Relaxed structures from a DFT study of one Sb atom on free-standing monolayer 1T-TiS2 with two S vacancies, one in each face and as close as they can be

They can include metastable forms and reference structures, such as a clean host or a free molecule. Learned potentials proposed many of the starting structures, and made any amorphous part.

A slab (S30SbTi16, net moment 1 μB), relaxed in r2SCAN+rVV10:
47
Lattice="13.645 0 0 -6.8225 11.8169 0 0 0 17" pbc="T T F"
S 7.67 8.209 6.923
S -4.052 11.347 6.855
S 5.934 5.233 6.955
S 9.362 5.289 7
S -0.851 5.368 7.036
S -2.479 8.291 6.993
S -0.793 11.332 7.039
S 0.745 2.365 7.142
S 7.624 2.41 7.098
S 10.996 2.423 7.091
S 4.274 2.451 7.05
S 2.557 5.391 7.077
S 0.895 8.355 7.076
S 2.496 11.355 7.105
S 4.357 8.515 7.278
Ti -5.405 10.08 8.107
S 6.178 11.165 8.101
Ti 5.998 7.042 8.238
Ti 2.603 1.454 8.369
Ti 0.836 4.46 8.438
Ti 9.463 7.227 8.377
Ti -0.827 7.348 8.429
Ti -2.38 10.265 8.44
Ti 5.961 1.429 8.545
Ti 4.197 4.319 8.544
Ti 7.691 4.312 8.508
Ti 11.035 4.488 8.474
Ti 2.561 7.362 8.484
Ti 0.738 10.309 8.54
Ti 9.294 1.519 8.592
Ti 12.6 1.74 8.577
Ti 3.885 10.451 8.603
S 4.339 6.376 9.824
S 7.624 6.417 9.793
S -4.169 9.231 9.804
S 4.19 0.419 9.869
S 2.517 3.353 9.878
S 5.943 3.413 9.92
S -2.54 6.389 9.887
S 0.879 6.363 9.887
S -0.853 9.252 9.939
S 7.582 0.467 9.974
S 10.929 0.547 10.03
S -0.854 3.521 9.976
S 9.349 3.497 9.958
S 2.5 9.305 10.011
Sb 0.704 0.097 10.145

A slab (S30SbTi16, net moment 1 μB), relaxed in r2SCAN+rVV10:
47
Lattice="13.645 0 0 -6.8225 11.8169 0 0 0 17" pbc="T T F"
S 7.684 2.452 6.836
S -0.844 5.399 6.77
S 2.565 5.397 6.777
S 5.956 5.44 6.843
S 9.35 5.402 6.759
S -2.568 8.389 6.772
S 0.868 8.382 6.77
S -0.868 11.35 6.773
S 0.772 2.394 6.941
S 11.145 2.432 6.894
S 4.249 2.46 6.854
S 7.681 8.431 6.895
S 4.261 8.451 6.892
S -4.359 11.299 6.934
S 2.627 11.295 6.883
Ti -0.863 7.383 8.093
Ti 5.942 1.491 8.239
Ti 7.643 4.412 8.238
Ti 0.906 4.49 8.221
Ti 11.026 4.482 8.153
Ti 2.54 7.317 8.168
Ti 9.402 7.317 8.162
Ti -2.469 10.356 8.237
Ti 0.769 10.364 8.187
Ti 2.536 1.456 8.28
Ti 9.367 1.47 8.258
Ti 4.27 4.393 8.255
Ti 5.967 7.383 8.277
Ti -0.882 1.773 8.498
Ti -5.71 10.173 8.491
Ti 3.992 10.203 8.489
S 11.132 0.449 9.636
S 7.663 0.477 9.644
S 9.374 3.473 9.624
S -2.541 6.408 9.583
S 0.832 6.426 9.596
S 4.239 6.41 9.639
S 7.69 6.391 9.63
S -0.842 9.311 9.608
S 5.955 9.444 9.608
S 4.296 0.461 9.67
S 5.963 3.446 9.663
S 2.537 3.5 9.662
S -0.875 3.633 9.744
S 2.415 9.269 9.749
S -4.115 9.242 9.754
Sb 0.858 0.501 10.241

A slab (S30SbTi16, net moment 3 μB), relaxed in r2SCAN+rVV10:
47
Lattice="13.645 0 0 -6.8225 11.8169 0 0 0 17" pbc="T T F"
S 4.428 2.561 6.613
S 0.752 2.387 6.759
S 7.748 2.508 6.787
S 11.024 2.547 6.761
S -0.899 5.446 6.768
S 2.589 5.384 6.774
S 9.352 5.406 6.79
S 6.039 5.462 6.789
S -2.557 8.321 6.769
S 7.715 8.283 6.768
S 0.837 8.364 6.801
S -4.376 11.277 6.757
S -0.863 11.37 6.773
S 4.248 8.419 6.857
S 2.589 11.289 6.857
Ti 2.729 1.577 7.759
Ti 6.108 1.568 8.144
Ti 0.802 4.522 8.111
Ti 4.412 4.505 8.14
Ti -2.502 10.258 8.113
Ti 9.358 1.462 8.242
Ti -1.025 1.862 8.186
Ti 2.49 7.275 8.194
Ti -0.858 7.386 8.196
Ti 5.948 7.388 8.245
Ti -5.716 10.012 8.193
Ti 0.721 10.338 8.198
Ti 7.721 4.459 8.304
Ti 11.004 4.54 8.252
Ti 9.431 7.267 8.256
Ti 3.961 10.168 8.395
S 4.162 0.515 9.536
S 11.281 0.464 9.471
S 2.522 3.346 9.534
S 6.042 9.543 9.472
S 7.647 0.499 9.629
S 5.962 3.447 9.623
S 0.823 6.373 9.629
S 4.257 6.376 9.626
S -0.894 9.344 9.631
S 9.38 3.441 9.677
S -0.845 3.526 9.673
S -2.529 6.42 9.698
S 7.668 6.409 9.677
S -4.188 9.328 9.679
S 2.426 9.279 9.733
Sb 1.872 1.078 10.386

A slab (S30SbTi16, net moment 1 μB), relaxed in r2SCAN+rVV10:
47
Lattice="13.645 0 0 -6.8225 11.8169 0 0 0 17" pbc="T T F"
S 0.87 2.454 6.769
S 4.305 2.452 6.823
S 11.007 2.487 6.768
S 2.613 5.418 6.776
S 9.297 5.419 6.781
S -0.871 5.47 6.758
S -2.585 8.386 6.828
S 0.843 8.391 6.825
S -0.866 11.364 6.846
S 7.637 2.45 6.86
S 5.963 5.362 6.855
S 4.253 8.379 6.881
S 7.668 8.35 6.891
S -4.419 11.287 6.977
S 2.665 11.299 6.979
Ti 2.666 1.586 8.132
Ti -0.881 1.92 8.149
Ti 9.289 1.578 8.19
Ti -2.62 4.542 8.164
Ti 0.882 4.538 8.165
Ti 2.479 7.273 8.246
Ti -0.866 7.391 8.184
Ti 5.991 7.415 8.239
Ti -2.498 10.312 8.249
Ti 4.284 4.501 8.295
Ti 7.627 4.463 8.319
Ti 9.432 7.258 8.256
Ti 0.763 10.321 8.254
Ti 5.965 1.442 8.365
Ti -5.726 10.081 8.46
Ti 4.002 10.067 8.451
S 11.529 0.372 9.505
S 2.503 3.414 9.615
S 9.4 3.428 9.645
S -0.863 3.588 9.635
S 4.176 0.52 9.671
S 7.698 0.509 9.681
S 5.951 3.454 9.703
S -2.53 6.398 9.666
S 0.796 6.393 9.659
S 4.214 6.363 9.688
S 7.683 6.367 9.695
S -0.87 9.329 9.682
S 5.921 9.265 9.675
S -4.156 9.274 9.806
S 2.421 9.258 9.792
Sb 0.326 0.371 10.242

A slab (S30SbTi16, net moment 1 μB), relaxed in r2SCAN+rVV10:
47
Lattice="13.645 0 0 -6.8225 11.8169 0 0 0 17" pbc="T T F"
S 4.386 2.543 6.809
S -0.791 5.352 6.85
S -2.526 8.338 6.772
S 7.673 8.286 6.786
S 0.918 8.371 6.771
S -4.248 11.294 6.795
S -0.799 11.351 6.808
S 2.614 5.369 6.869
S 9.362 5.362 6.924
S 0.853 2.333 6.966
S 7.698 2.473 6.993
S 6.041 5.409 6.973
S 4.325 8.48 6.998
S 2.706 11.287 7.026
S 11.096 2.4 7.309
Ti 2.807 1.561 8.115
Ti -2.519 10.363 8.145
Ti -4.159 7.306 8.236
Ti 2.564 7.33 8.172
Ti -0.804 7.462 8.17
Ti -5.748 10.053 8.185
Ti 0.763 10.287 8.237
Ti 6.036 1.464 8.345
Ti 0.913 4.465 8.299
Ti -2.478 4.649 8.315
Ti 9.165 1.303 8.446
Ti 4.358 4.449 8.376
Ti 6.006 7.329 8.368
Ti 7.757 4.405 8.469
Ti 4.055 10.203 8.639
Sb 0.061 0.698 8.66
Ti 11.601 2.145 9.517
S 4.202 0.442 9.639
S 0.913 6.465 9.63
S -0.885 9.333 9.647
S 2.585 3.372 9.668
S 4.277 6.407 9.721
S -2.511 6.56 9.715
S -4.182 9.361 9.656
S 6.099 9.465 9.658
S 7.483 0.362 9.819
S 5.981 3.417 9.787
S 7.744 6.439 9.751
S 2.416 9.199 9.794
S 9.476 3.425 9.872
S -0.751 3.934 10.02
S 10.638 0.209 10.229

A slab (S30SbTi16, net moment 1 μB), relaxed in r2SCAN+rVV10:
47
Lattice="13.645 0 0 -6.8225 11.8169 0 0 0 17" pbc="T T F"
S 7.811 8.02 6.854
S -4.061 11.398 7.015
S 4.394 2.561 7.117
S 5.954 5.371 7.15
Sb 6.064 11.227 7.138
S 10.937 2.513 7.205
S 9.38 5.314 7.205
S 2.535 5.383 7.223
S -2.488 8.319 7.182
S 0.813 8.369 7.219
S 4.175 8.406 7.169
S -0.796 11.369 7.2
S 2.425 11.392 7.218
S 7.644 2.506 7.261
S -0.859 5.374 7.254
S 0.782 2.313 7.367
Ti -5.443 9.893 8.043
Ti 2.84 1.598 8.376
Ti 5.987 7.352 8.383
Ti 12.457 1.737 8.631
Ti -4.151 7.234 8.595
Ti -0.841 7.355 8.635
Ti 2.508 7.352 8.557
Ti -2.435 10.323 8.587
Ti 3.86 10.367 8.647
Ti 6.044 1.499 8.702
Ti 9.239 1.519 8.747
Ti 0.81 4.394 8.678
Ti 7.674 4.44 8.714
Ti 4.271 4.532 8.674
Ti 11.028 4.523 8.702
Ti 0.725 10.323 8.671
S 6.177 9.773 9.274
S -4.253 9.344 9.909
S 4.168 0.508 9.965
S 11.05 0.483 10.039
S 2.594 3.369 9.971
S 0.876 6.374 10.043
S 4.329 6.492 9.963
S 7.609 6.517 9.96
S 7.599 0.468 10.146
S -0.866 3.472 10.14
S 5.945 3.484 10.078
S 9.323 3.494 10.136
S -2.537 6.42 10.118
S -0.885 9.315 10.086
S 2.483 9.29 10.098

A slab (S30SbTi16, net moment 1 μB), relaxed in r2SCAN+rVV10:
47
Lattice="13.645 0 0 -6.8225 11.8169 0 0 0 17" pbc="T T F"
Sb 5.767 10.832 6.728
S 4.404 2.536 7.225
S 10.948 2.5 7.261
S -0.876 5.423 7.291
S 6.012 5.441 7.345
S 9.356 5.407 7.347
S 2.58 5.468 7.299
S 7.751 8.189 7.306
S -2.56 8.381 7.343
S 0.882 8.395 7.346
S 4.468 8.643 7.313
S 0.794 2.266 7.392
S 7.674 2.486 7.366
S -0.847 11.33 7.375
S -4.391 11.347 7.461
S 2.54 11.338 7.46
Ti 2.854 1.634 8.54
Ti 12.508 1.691 8.613
Ti 0.863 4.396 8.634
Ti -2.613 4.532 8.74
Ti 4.326 4.543 8.744
Ti -0.877 7.404 8.666
Ti 7.728 9.991 8.67
Ti 6.056 1.49 8.809
Ti 9.263 1.471 8.824
Ti 7.696 4.414 8.829
Ti -4.213 7.33 8.844
Ti 2.435 7.342 8.792
Ti 5.99 7.307 8.823
Ti -2.535 10.355 8.775
Ti 0.83 10.352 8.812
Ti 4.17 10.333 9.046
S 4.192 0.539 10.133
S -0.861 3.426 10.089
S 2.54 3.402 10.059
S 0.827 6.349 10.114
S 11.189 0.562 10.182
S 5.949 3.474 10.19
S 9.38 3.479 10.207
S -2.48 6.379 10.194
S 4.229 6.447 10.162
S 7.691 6.396 10.233
S -4.251 9.321 10.177
S -0.89 9.33 10.173
S 6.057 9.406 10.206
S 7.644 0.469 10.272
S 2.497 9.29 10.263

A slab (S30SbTi16, net moment 1 μB), relaxed in r2SCAN+rVV10:
47
Lattice="13.645 0 0 -6.8225 11.8169 0 0 0 17" pbc="T T F"
Sb 6.259 11.634 6.761
S 4.388 2.525 7.196
S 7.684 8.217 7.198
S 7.68 2.511 7.335
S 2.522 5.392 7.313
S 5.967 5.416 7.328
S 9.352 5.389 7.343
S -2.543 8.332 7.305
S 0.844 8.39 7.275
S 4.305 8.445 7.301
S -4.166 11.284 7.286
S -0.809 11.339 7.305
S 2.584 11.368 7.349
S 10.95 2.547 7.359
S -0.855 5.394 7.358
S 0.693 1.94 7.485
Ti 2.891 1.518 8.504
Ti 7.777 9.998 8.523
Ti 2.573 7.427 8.623
Ti 6.087 1.473 8.745
Ti 4.281 4.484 8.744
Ti -0.864 7.453 8.691
Ti -2.585 10.326 8.747
Ti 0.798 10.354 8.701
Ti 9.254 1.492 8.813
Ti 12.398 1.721 8.845
Ti 7.671 4.43 8.828
Ti 11.017 4.541 8.833
Ti 0.816 4.61 8.81
Ti -4.188 7.28 8.76
Ti 5.953 7.321 8.75
Ti 4.151 10.331 8.796
S 2.513 3.318 9.986
S 6.075 9.448 10.009
S 4.227 0.502 10.101
S 0.881 6.448 10.145
S 4.243 6.422 10.133
S -0.816 9.342 10.142
S 2.563 9.334 10.138
S -4.255 9.361 10.108
S 7.63 0.441 10.215
S 11.059 0.467 10.22
S -0.841 3.513 10.222
S 5.926 3.452 10.164
S 9.328 3.482 10.239
S 7.656 6.428 10.172
S -2.524 6.471 10.221
